Relaxed structures from a DFT study of the Si vacancy at the C core of the Frank partial of vacancy type in SiC (P63mc)

They can include metastable forms and reference structures, such as a clean host or a free molecule. Learned potentials proposed many of the starting structures, and made any amorphous part.

The defect in the dipole's cell (C360Si359, charge -2), relaxed in r2SCAN:
719
Lattice="15.9459 -19.0004 0.0069 16.0182 19.0004 0.1043 0 0 12.3107" pbc="T T T"
C 15.934 -9.071 0.032
Si 19.473 -8.434 0.047
C 14.188 -6.48 0.049
Si 10.645 -5.566 0.027
C 19.478 -6.546 0.065
Si 15.973 -5.922 0.063
Si 21.232 -5.863 0.069
C 16.018 -4.053 0.093
C 21.248 -3.999 0.085
C 10.68 -3.713 0.074
Si 17.783 -3.433 0.096
Si 12.496 -3.287 0.094
C 17.857 -1.561 0.127
Si 16.113 -0.93 0.137
Si 21.35 -0.907 0.126
Si 10.773 -0.814 0.113
C 10.808 1.015 0.126
C 14.301 3.419 0.133
C 19.493 3.42 0.129
Si 10.791 3.815 0.103
Si 21.256 3.977 0.124
Si 16.04 4.06 0.127
C 10.708 5.647 0.081
Si 7.127 5.741 0.054
C 21.281 5.843 0.099
C 16.017 5.934 0.105
Si 12.477 6.397 0.093
Si 17.779 6.569 0.102
C 7.133 7.653 0.059
C 12.476 8.269 0.082
C 17.772 8.461 0.086
Si 10.664 8.69 0.074
Si 15.997 9.08 0.085
C 12.574 -1.44 0.167
C 16.112 0.936 0.164
C 21.255 0.917 0.231
Si 19.531 1.547 0.174
Si 14.38 1.558 0.176
Si 6.334 0.176 1.317
C 4.456 -0.377 1.435
C 25.279 0.459 1.434
C 16.794 -16.757 1.492
C 18.628 -14.205 1.531
C 13.241 -14.038 1.516
Si 15.038 -13.49 1.526
C 15.046 -11.57 1.549
C 9.734 -11.102 1.529
Si 13.288 -10.821 1.544
C 7.943 -8.395 1.515
Si 11.511 -8.144 1.547
C 6.152 -5.693 1.498
Si 7.957 -5.234 1.487
C 7.972 -3.342 1.462
C 2.613 -2.917 1.473
Si 4.442 -2.326 1.457
Si 0.794 0.317 1.458
Si 27.191 0.526 1.529
C 6.381 2.25 1.494
Si 2.681 2.867 1.49
Si 20.417 -13.526 1.551
C 20.405 -11.593 1.573
Si 18.612 -10.999 1.564
C 18.598 -9.097 1.58
C 13.265 -8.928 1.559
C 23.926 -8.747 1.597
Si 16.828 -8.454 1.577
Si 22.119 -8.306 1.592
C 16.839 -6.565 1.598
C 22.116 -6.438 1.605
C 11.511 -6.263 1.565
Si 18.605 -5.934 1.606
Si 13.324 -5.814 1.585
Si 23.863 -5.707 1.6
C 18.639 -4.062 1.628
C 13.374 -3.959 1.619
C 23.84 -3.889 1.6
Si 15.157 -3.404 1.631
Si 20.39 -3.401 1.629
Si 9.79 -3.019 1.609
Si 25.49 -2.966 1.597
C 29.108 -2.934 1.584
Si 24.223 -1.087 1.561
C 30.898 -0.309 1.569
C 27.375 2.519 1.584
Si 29.193 3.023 1.596
Si 8.099 3.204 1.575
Si 23.884 3.788 1.588
C 8.064 5.16 1.572
C 23.939 5.64 1.602
C 13.374 5.848 1.639
C 18.645 5.929 1.644
Si 25.759 5.998 1.616
Si 9.785 6.097 1.621
Si 15.131 6.539 1.64
Si 20.423 6.499 1.636
C 9.801 7.984 1.612
Si 7.987 8.374 1.594
C 15.126 8.425 1.626
C 20.421 8.383 1.624
Si 23.996 8.717 1.62
Si 13.334 8.949 1.622
Si 18.659 9.07 1.624
C 13.32 10.847 1.607
C 18.639 10.966 1.612
Si 11.511 11.305 1.6
Si 22.199 11.405 1.614
Si 16.858 11.63 1.608
C 11.494 13.219 1.593
C 16.834 13.549 1.595
Si 13.215 14.092 1.59
Si 18.631 14.163 1.593
Si 14.971 16.753 1.576
C 15.231 -1.537 1.665
C 20.48 -1.543 1.659
Si 13.484 -0.901 1.68
Si 18.721 -0.934 1.666
C 13.467 0.945 1.681
C 18.679 0.929 1.706
Si 11.696 1.523 1.713
Si 16.948 1.564 1.693
C 11.666 3.343 1.662
C 16.897 3.442 1.668
C 22.098 3.353 1.665
Si 13.41 3.994 1.663
Si 18.647 4.052 1.665
C 9.836 -1.167 1.79
Si 22.18 1.496 1.799
C 8.661 -0.31 2.34
C 7.227 -0.671 2.761
Si 24.471 1.264 2.933
C 14.05 -16.694 3.027
Si 15.883 -16.103 3.035
C 8.824 -5.959 3.042
Si 5.293 -4.977 3.03
C 5.305 -3.056 3.009
Si 7.127 -2.584 2.966
C 1.708 -0.332 2.998
Si 3.554 0.286 2.968
C 3.602 2.226 3.023
Si 5.432 2.891 3.036
C 15.922 -14.175 3.061
Si 17.722 -13.561 3.072
Si 12.387 -13.299 3.058
C 17.722 -11.639 3.097
C 12.388 -11.384 3.079
Si 15.945 -10.969 3.092
Si 21.274 -10.896 3.116
Si 10.639 -10.571 3.07
C 15.934 -9.071 3.109
C 21.257 -9.004 3.126
C 10.6 -8.68 3.08
Si 14.175 -8.359 3.102
Si 19.475 -8.437 3.124
Si 24.798 -8.038 3.137
Si 8.844 -7.854 3.055
C 14.187 -6.478 3.121
C 19.479 -6.549 3.142
C 24.798 -6.168 3.138
Si 15.973 -5.922 3.137
Si 21.233 -5.864 3.145
Si 10.649 -5.568 3.104
Si 26.518 -5.259 3.138
Si 22.987 -3.31 3.138
C 26.489 -3.332 3.135
Si 28.158 -2.328 3.12
C 23.15 -1.419 3.121
C 28.073 -0.272 3.083
Si 29.965 0.352 3.107
C 24.707 3.093 3.111
Si 26.548 3.318 3.129
C 5.399 4.86 3.079
Si 7.141 5.711 3.113
Si 23.081 6.32 3.149
C 7.139 7.633 3.122
C 10.664 10.566 3.139
C 15.974 10.979 3.149
Si 14.175 11.556 3.144
Si 19.533 11.573 3.15
C 14.144 13.494 3.132
C 19.511 13.484 3.137
Si 15.925 14.185 3.131
C 15.897 16.112 3.119
Si 17.721 16.743 3.113
C 16.017 -4.051 3.163
C 21.248 -4 3.161
C 10.691 -3.702 3.152
Si 17.782 -3.433 3.169
Si 12.527 -3.324 3.17
C 17.851 -1.56 3.197
C 12.651 -1.497 3.236
Si 16.104 -0.93 3.201
Si 21.351 -0.907 3.201
C 16.082 0.936 3.216
Si 19.532 1.547 3.247
Si 14.336 1.554 3.221
C 8.995 2.859 3.175
C 14.287 3.416 3.203
C 19.494 3.42 3.205
Si 10.73 3.755 3.202
Si 21.256 3.977 3.201
Si 16.03 4.056 3.2
C 26.609 5.245 3.152
C 10.694 5.613 3.17
C 21.281 5.843 3.177
C 16.012 5.931 3.182
Si 12.463 6.381 3.176
Si 17.776 6.567 3.18
C 23.08 8.197 3.157
C 12.472 8.259 3.161
C 17.771 8.459 3.166
Si 10.663 8.685 3.152
Si 21.324 8.947 3.161
Si 15.996 9.078 3.163
C 21.301 10.835 3.155
Si 10.93 -0.862 3.279
C 11.001 0.927 3.315
C 21.256 0.917 3.306
Si 9.187 1.019 3.484
Si 6.346 0.181 4.376
C 7.985 -3.339 4.536
Si 4.445 -2.329 4.535
C 4.485 -0.378 4.478
Si 0.79 0.318 4.54
C 25.277 0.459 4.512
C 16.793 -16.757 4.57
C 18.63 -14.205 4.608
C 13.241 -14.038 4.593
Si 15.038 -13.49 4.603
Si 20.421 -13.526 4.627
C 15.047 -11.57 4.626
C 20.408 -11.593 4.649
C 9.734 -11.103 4.606
Si 18.613 -10.999 4.64
Si 13.289 -10.821 4.621
C 13.266 -8.927 4.635
C 7.945 -8.394 4.594
Si 11.511 -8.144 4.624
C 11.513 -6.262 4.642
C 6.157 -5.689 4.575
Si 7.965 -5.237 4.571
C 2.617 -2.914 4.552
Si 24.221 -1.087 4.638
C 30.896 -0.308 4.65
Si 27.19 0.526 4.607
C 6.36 2.269 4.575
Si 2.68 2.869 4.567
C 18.599 -9.097 4.657
C 23.925 -8.75 4.672
Si 16.829 -8.455 4.653
Si 22.119 -8.306 4.67
C 16.84 -6.565 4.673
C 22.115 -6.438 4.682
Si 18.606 -5.935 4.681
Si 13.331 -5.824 4.666
Si 23.862 -5.706 4.677
C 18.639 -4.063 4.702
C 13.386 -3.974 4.702
C 23.839 -3.889 4.677
Si 15.17 -3.411 4.709
Si 20.39 -3.401 4.704
Si 9.804 -3.005 4.699
Si 25.489 -2.966 4.675
C 29.108 -2.934 4.663
C 15.258 -1.547 4.744
C 20.482 -1.544 4.732
Si 18.723 -0.934 4.736
C 27.375 2.519 4.662
Si 29.193 3.023 4.674
Si 8.046 3.295 4.699
C 11.679 3.33 4.744
C 16.895 3.44 4.738
C 22.097 3.352 4.743
Si 23.884 3.788 4.666
Si 13.41 3.995 4.74
Si 18.645 4.051 4.739
C 8.041 5.211 4.679
C 23.939 5.64 4.68
C 13.375 5.847 4.718
C 18.645 5.928 4.72
Si 25.759 5.997 4.693
Si 9.783 6.1 4.705
Si 15.131 6.538 4.718
Si 20.422 6.499 4.714
C 9.802 7.985 4.692
Si 7.985 8.368 4.668
C 15.126 8.425 4.704
C 20.42 8.383 4.703
Si 23.997 8.717 4.698
Si 13.333 8.946 4.699
Si 18.659 9.071 4.703
C 13.32 10.845 4.684
C 18.64 10.967 4.693
Si 11.511 11.304 4.677
Si 22.2 11.406 4.693
Si 16.858 11.63 4.686
C 11.494 13.218 4.67
C 16.835 13.55 4.674
Si 13.215 14.092 4.668
Si 18.633 14.164 4.672
Si 14.97 16.754 4.656
Si 13.525 -0.909 4.767
C 13.546 0.934 4.783
C 18.675 0.929 4.772
Si 11.806 1.513 4.83
Si 16.942 1.562 4.754
C 9.933 -1.169 4.883
Si 22.178 1.496 4.876
C 8.758 -0.073 5.209
C 7.29 -0.569 5.783
Si 7.179 -2.522 6.035
Si 3.58 0.293 6.044
Si 24.469 1.264 6.012
C 14.05 -16.693 6.105
Si 15.883 -16.102 6.113
C 15.922 -14.174 6.138
Si 17.722 -13.56 6.15
Si 12.387 -13.299 6.136
Si 10.639 -10.572 6.148
Si 8.846 -7.852 6.134
C 8.83 -5.955 6.123
Si 5.311 -4.955 6.109
C 5.342 -3.015 6.083
C 1.726 -0.329 6.07
C 3.6 2.229 6.102
Si 5.422 2.896 6.123
C 17.723 -11.638 6.174
C 12.389 -11.383 6.156
Si 15.946 -10.969 6.169
Si 21.268 -10.886 6.195
C 15.936 -9.072 6.186
C 21.252 -8.997 6.204
C 10.6 -8.682 6.157
Si 14.177 -8.363 6.18
Si 19.472 -8.433 6.201
Si 24.798 -8.037 6.214
C 14.192 -6.485 6.201
C 19.476 -6.545 6.22
C 24.797 -6.167 6.215
Si 15.976 -5.925 6.215
Si 21.232 -5.863 6.223
Si 10.656 -5.565 6.184
Si 26.518 -5.259 6.215
C 16.025 -4.056 6.241
C 21.246 -3.999 6.238
C 10.702 -3.699 6.228
Si 17.789 -3.435 6.246
Si 12.54 -3.326 6.249
Si 22.986 -3.31 6.216
C 26.489 -3.332 6.213
Si 28.158 -2.328 6.198
C 23.148 -1.419 6.199
C 28.072 -0.272 6.161
Si 29.964 0.353 6.186
C 24.707 3.092 6.189
Si 26.547 3.318 6.207
C 5.395 4.867 6.16
C 26.609 5.246 6.23
C 10.697 5.615 6.249
Si 7.127 5.743 6.207
Si 23.081 6.32 6.227
C 7.132 7.654 6.207
C 23.08 8.197 6.235
C 12.472 8.26 6.24
C 17.772 8.461 6.244
Si 10.663 8.687 6.229
Si 21.325 8.949 6.24
Si 15.997 9.08 6.24
C 10.664 10.568 6.216
C 21.304 10.839 6.234
C 15.975 10.981 6.227
Si 14.176 11.556 6.221
Si 19.539 11.581 6.228
C 14.146 13.495 6.209
C 19.525 13.5 6.214
Si 15.928 14.188 6.21
C 15.902 16.115 6.197
Si 17.728 16.746 6.193
C 17.871 -1.564 6.272
C 12.683 -1.5 6.316
Si 16.133 -0.932 6.277
Si 21.348 -0.907 6.278
C 16.125 0.933 6.296
Si 19.526 1.545 6.322
Si 14.396 1.556 6.303
C 9.005 2.876 6.261
C 14.3 3.418 6.278
C 19.492 3.418 6.28
Si 10.742 3.755 6.279
Si 21.255 3.976 6.278
Si 16.038 4.059 6.276
C 21.281 5.842 6.254
C 16.017 5.933 6.259
Si 12.464 6.382 6.254
Si 17.778 6.569 6.257
Si 10.968 -0.849 6.381
C 11.056 0.94 6.409
C 21.251 0.916 6.381
Si 9.241 1.041 6.623
Si 6.39 0.23 7.477
C 16.794 -16.755 7.648
Si 7.971 -5.219 7.649
C 7.998 -3.313 7.61
C 2.632 -2.904 7.628
Si 4.467 -2.31 7.616
C 4.516 -0.361 7.553
Si 0.799 0.319 7.616
C 25.278 0.459 7.59
Si 2.679 2.87 7.648
C 18.627 -14.204 7.686
C 13.241 -14.038 7.671
Si 15.039 -13.49 7.681
Si 20.415 -13.522 7.706
C 15.048 -11.57 7.704
C 20.405 -11.588 7.727
C 9.735 -11.102 7.684
Si 18.611 -10.997 7.719
Si 13.29 -10.822 7.699
C 18.597 -9.095 7.735
C 13.268 -8.93 7.714
Si 16.827 -8.454 7.732
C 7.945 -8.392 7.671
Si 22.116 -8.302 7.747
Si 11.513 -8.149 7.7
C 11.519 -6.273 7.714
Si 13.334 -5.827 7.743
C 6.165 -5.677 7.653
C 29.11 -2.933 7.74
Si 24.22 -1.087 7.716
C 30.901 -0.307 7.725
Si 27.19 0.526 7.685
C 6.371 2.287 7.657
C 27.375 2.519 7.74
Si 23.883 3.787 7.743
Si 7.984 8.381 7.748
C 11.494 13.22 7.748
Si 13.216 14.093 7.745
Si 14.973 16.756 7.733
C 23.924 -8.742 7.751
C 16.838 -6.564 7.754
C 22.114 -6.435 7.76
Si 18.604 -5.933 7.761
Si 23.862 -5.706 7.755
C 18.638 -4.062 7.784
C 13.397 -3.981 7.776
C 23.838 -3.889 7.755
Si 15.178 -3.413 7.786
Si 20.39 -3.401 7.784
Si 9.818 -2.993 7.782
Si 25.488 -2.965 7.753
C 15.295 -1.552 7.814
C 20.482 -1.544 7.814
Si 13.574 -0.908 7.834
Si 18.723 -0.936 7.82
Si 16.954 1.56 7.841
Si 29.193 3.023 7.752
Si 8.069 3.31 7.783
C 11.702 3.345 7.819
C 16.899 3.439 7.817
C 22.096 3.352 7.82
Si 13.426 4.003 7.816
Si 18.648 4.051 7.817
C 8.038 5.229 7.76
C 23.938 5.64 7.757
C 13.385 5.854 7.795
C 18.647 5.929 7.798
Si 25.759 5.998 7.771
Si 9.784 6.106 7.781
Si 15.136 6.542 7.795
Si 20.423 6.5 7.792
C 9.8 7.991 7.769
C 15.129 8.428 7.781
C 20.421 8.384 7.78
Si 23.997 8.719 7.776
Si 13.335 8.949 7.776
Si 18.661 9.074 7.78
C 13.32 10.847 7.761
C 18.643 10.973 7.769
Si 11.511 11.307 7.754
Si 22.204 11.413 7.771
Si 16.861 11.634 7.764
C 16.841 13.555 7.751
Si 18.641 14.173 7.75
C 13.606 0.937 7.851
C 18.683 0.926 7.857
Si 11.881 1.531 7.89
C 9.95 -1.151 7.953
Si 22.176 1.495 7.952
C 8.797 -0.033 8.367
C 7.324 -0.538 8.893
Si 7.201 -2.499 9.128
C 1.731 -0.327 9.144
Si 3.594 0.297 9.125
Si 24.469 1.264 9.089
C 14.051 -16.693 9.183
Si 15.884 -16.102 9.191
C 15.922 -14.174 9.217
Si 17.722 -13.56 9.229
Si 12.387 -13.299 9.214
C 12.389 -11.383 9.234
Si 15.946 -10.968 9.248
Si 10.639 -10.57 9.226
C 10.601 -8.678 9.235
Si 8.844 -7.847 9.212
C 8.827 -5.95 9.201
Si 10.659 -5.576 9.25
Si 5.318 -4.944 9.188
C 5.355 -3.003 9.162
C 28.073 -0.271 9.238
C 3.603 2.234 9.18
Si 5.425 2.9 9.202
C 5.393 4.874 9.238
C 17.722 -11.638 9.253
Si 21.264 -10.881 9.273
C 15.935 -9.071 9.265
C 21.25 -8.993 9.282
Si 14.175 -8.359 9.261
Si 19.47 -8.431 9.279
Si 24.797 -8.034 9.293
C 14.188 -6.48 9.285
C 19.476 -6.544 9.298
C 24.797 -6.165 9.294
Si 15.973 -5.923 9.297
Si 21.231 -5.862 9.301
Si 26.518 -5.258 9.293
C 16.02 -4.054 9.327
C 21.247 -3.998 9.318
C 10.715 -3.735 9.279
Si 17.785 -3.434 9.33
Si 12.544 -3.324 9.316
Si 22.986 -3.31 9.294
C 26.489 -3.331 9.29
Si 28.158 -2.327 9.275
C 23.149 -1.419 9.278
Si 29.967 0.353 9.262
C 9.04 2.897 9.327
C 24.706 3.092 9.266
Si 26.547 3.318 9.285
Si 10.756 3.768 9.349
C 26.609 5.246 9.307
C 10.707 5.626 9.325
Si 7.118 5.764 9.278
C 21.281 5.842 9.332
C 16.02 5.934 9.336
Si 23.081 6.32 9.304
Si 12.471 6.389 9.329
Si 17.781 6.57 9.334
C 7.128 7.668 9.284
C 23.08 8.197 9.312
C 12.474 8.266 9.317
C 17.773 8.462 9.32
Si 10.664 8.693 9.305
Si 21.326 8.951 9.316
Si 15.999 9.082 9.317
C 10.664 10.572 9.294
C 21.305 10.841 9.309
C 15.976 10.984 9.304
Si 14.177 11.559 9.298
Si 19.542 11.585 9.305
C 14.147 13.497 9.286
C 19.53 13.505 9.292
Si 15.93 14.19 9.286
C 15.905 16.117 9.273
Si 17.734 16.75 9.27
C 17.864 -1.564 9.36
C 12.74 -1.506 9.355
Si 11.032 -0.861 9.433
Si 16.122 -0.935 9.37
Si 21.349 -0.907 9.358
C 11.171 0.94 9.431
C 16.128 0.931 9.389
Si 19.529 1.545 9.405
Si 14.402 1.555 9.391
C 14.309 3.418 9.358
C 19.492 3.418 9.36
Si 21.255 3.976 9.356
Si 16.045 4.059 9.355
C 21.254 0.916 9.462
Si 9.414 1.085 9.825
C 4.518 -0.358 10.631
Si 6.444 0.228 10.621
C 16.795 -16.756 10.726
C 13.241 -14.038 10.749
C 7.944 -8.394 10.748
C 6.161 -5.68 10.731
Si 7.966 -5.207 10.729
C 8 -3.307 10.698
C 2.63 -2.904 10.705
Si 4.47 -2.306 10.697
Si 0.801 0.319 10.691
C 25.278 0.459 10.667
C 6.38 2.305 10.731
Si 2.683 2.869 10.727
C 18.628 -14.204 10.765
Si 15.038 -13.49 10.759
Si 20.417 -13.523 10.786
C 15.047 -11.569 10.782
C 20.407 -11.589 10.807
C 9.734 -11.102 10.762
Si 18.611 -10.997 10.797
Si 13.289 -10.821 10.777
C 18.597 -9.096 10.813
C 13.265 -8.928 10.793
C 23.923 -8.742 10.831
Si 16.827 -8.453 10.81
Si 22.116 -8.302 10.826
Si 11.511 -8.143 10.781
C 16.838 -6.564 10.833
C 22.114 -6.435 10.838
C 11.511 -6.264 10.798
Si 18.604 -5.933 10.84
Si 13.325 -5.814 10.828
Si 23.862 -5.705 10.833
C 23.839 -3.888 10.833
Si 9.844 -2.995 10.808
Si 25.489 -2.965 10.83
C 29.11 -2.933 10.817
Si 24.221 -1.087 10.794
C 30.902 -0.307 10.801
Si 27.191 0.526 10.762
C 27.375 2.519 10.817
Si 29.193 3.023 10.829
Si 8.045 3.363 10.796
Si 23.884 3.788 10.821
C 8.032 5.256 10.826
C 23.938 5.64 10.835
Si 25.759 5.998 10.849
Si 9.784 6.12 10.847
C 9.8 7.998 10.844
Si 7.982 8.381 10.829
C 13.321 10.849 10.838
C 18.642 10.972 10.844
Si 11.511 11.307 10.832
Si 22.203 11.414 10.848
Si 16.861 11.634 10.841
C 11.494 13.22 10.825
C 16.84 13.555 10.828
Si 13.216 14.093 10.822
Si 18.641 14.173 10.828
Si 14.974 16.755 10.809
C 18.638 -4.062 10.864
C 13.376 -3.96 10.871
Si 15.164 -3.409 10.872
Si 20.39 -3.401 10.863
C 15.256 -1.547 10.914
C 20.482 -1.544 10.894
C 10.064 -1.24 10.863
Si 13.515 -0.917 10.935
Si 18.722 -0.935 10.902
C 18.681 0.928 10.941
Si 11.894 1.527 10.939
Si 16.951 1.562 10.93
C 11.722 3.344 10.899
C 16.898 3.441 10.901
C 22.097 3.352 10.898
Si 13.441 4.007 10.893
Si 18.647 4.051 10.897
C 13.389 5.857 10.871
C 18.646 5.929 10.876
Si 15.14 6.545 10.872
Si 20.423 6.5 10.869
C 15.13 8.43 10.858
C 20.421 8.384 10.856
Si 23.996 8.718 10.853
Si 13.337 8.952 10.852
Si 18.661 9.074 10.856
C 13.6 0.928 10.957
Si 22.178 1.496 11.032
C 9.586 1.538 11.861
C 7.1 -0.561 12.126
C 5.335 -3.03 12.242
Si 7.177 -2.463 12.207
C 1.724 -0.33 12.222
Si 3.586 0.287 12.202
Si 24.471 1.264 12.166
C 14.05 -16.693 12.26
Si 15.883 -16.103 12.268
C 15.922 -14.174 12.294
Si 17.722 -13.561 12.306
Si 12.387 -13.299 12.291
C 17.721 -11.638 12.33
C 12.388 -11.384 12.312
Si 15.945 -10.968 12.325
Si 10.639 -10.57 12.304
C 10.599 -8.679 12.313
Si 14.174 -8.359 12.337
Si 8.843 -7.851 12.287
C 8.821 -5.959 12.275
Si 5.306 -4.952 12.264
C 28.073 -0.272 12.315
Si 29.966 0.352 12.339
C 3.608 2.229 12.259
C 9.082 2.841 12.291
Si 5.435 2.893 12.278
C 24.707 3.093 12.344
C 5.396 4.867 12.319
Si 17.728 16.745 12.345
Si 21.268 -10.887 12.353
C 21.253 -8.997 12.36
Si 24.798 -8.035 12.371
C 24.798 -6.166 12.371
Si 26.518 -5.258 12.371
Si 22.987 -3.31 12.372
C 26.49 -3.332 12.367
Si 28.159 -2.328 12.352
C 23.15 -1.419 12.356
Si 26.547 3.318 12.363
C 26.609 5.246 12.385
Si 23.081 6.32 12.382
C 23.08 8.197 12.39
Si 21.325 8.949 12.393
C 10.664 10.569 12.372
C 21.303 10.837 12.385
C 15.975 10.982 12.381
Si 14.176 11.557 12.376
Si 19.538 11.58 12.383
C 14.145 13.496 12.364
C 19.52 13.494 12.37
Si 15.927 14.187 12.363
C 15.901 16.114 12.35
